Relaxed structures from a DFT study of these cases:
- bulk wurtzite ZnO; stress-free
- bulk hcp Ru; stress-free
- a shorted capacitor of wurtzite ZnO (0001) between Ru(0001) electrodes; 8 cation planes thick, hcp Ru strained to fit the film, abrupt single-domain model

They can include metastable forms, forms that only their symmetry keeps from distorting, and reference structures, such as a clean host or a free molecule. Many lattices were held, and may come from another functional. Learned potentials proposed many of the starting structures, and made any amorphous part.

A periodic stack of film and electrode (24 O, 24 Ru and 24 Zn atoms), relaxed in r2SCAN+rVV10 with its third lattice vector free:
72
Lattice="0 5.5898 0 -4.8409 2.7949 0 -2.3703 -0.3886 33.7139" pbc="T T T"
Zn -3.226 5.613 0.025
O -4.844 2.818 1.947
O -1.616 2.816 1.859
O -3.227 5.61 1.977
Zn -1.611 0.972 2.583
Zn -3.217 3.734 2.581
Zn -4.859 6.54 2.578
O -1.606 0.959 4.54
O -3.216 3.739 4.539
O -4.844 6.537 4.536
Zn -4.835 2.812 5.181
Zn -1.607 2.814 5.208
Zn -3.222 5.608 5.173
O -4.844 2.82 7.143
O -3.229 5.616 7.137
O -1.614 2.82 7.162
Zn -1.617 0.953 7.796
Zn -3.233 3.755 7.79
Zn -4.838 6.549 7.796
O -3.232 3.759 9.748
O -1.619 0.962 9.756
O -4.843 6.554 9.755
Zn -4.843 2.828 10.398
Zn -1.621 2.829 10.393
Zn -3.233 5.617 10.401
O -4.829 2.84 12.358
O -1.615 2.842 12.355
O -3.224 5.624 12.361
Zn -1.608 0.976 12.985
Zn -3.221 3.768 13.03
Zn -4.837 6.565 12.994
O -1.609 0.975 14.942
O -3.222 3.769 14.999
O -4.838 6.565 14.952
Zn -4.858 2.829 15.612
Zn -1.59 2.822 15.613
Zn -3.221 5.657 15.609
O -4.873 2.826 17.572
O -1.582 2.815 17.573
O -3.217 5.667 17.569
Zn -3.224 3.769 18.121
Zn -1.613 0.975 18.386
Zn -4.835 6.564 18.357
Ru -3.278 0.991 20.669
Ru -5.609 2.338 20.662
Ru -3.226 3.771 20.726
Ru -5.597 5.206 20.662
Ru -4.022 2.374 22.703
Ru -6.433 3.772 22.693
Ru -4.026 5.173 22.7
Ru -6.433 6.572 22.688
Ru -3.196 0.978 24.778
Ru -5.64 2.373 24.775
Ru -3.202 3.777 24.785
Ru -5.646 5.174 24.77
Ru -4.03 2.368 26.893
Ru -6.409 3.776 26.888
Ru -4.04 5.185 26.883
Ru -6.43 6.552 26.886
Ru -3.148 0.977 28.965
Ru -5.66 2.331 28.976
Ru -3.24 3.809 28.968
Ru -5.639 5.176 28.996
Ru -4.01 2.351 30.884
Ru -6.284 3.707 30.986
Ru -4.006 5.32 30.969
Ru -6.583 6.503 30.985
O -5.644 3.398 33.038
O -4 6.101 33.025
O -7.158 6.174 33.052
Zn -3.986 2.43 33.614
Zn -2.377 -0.362 33.701
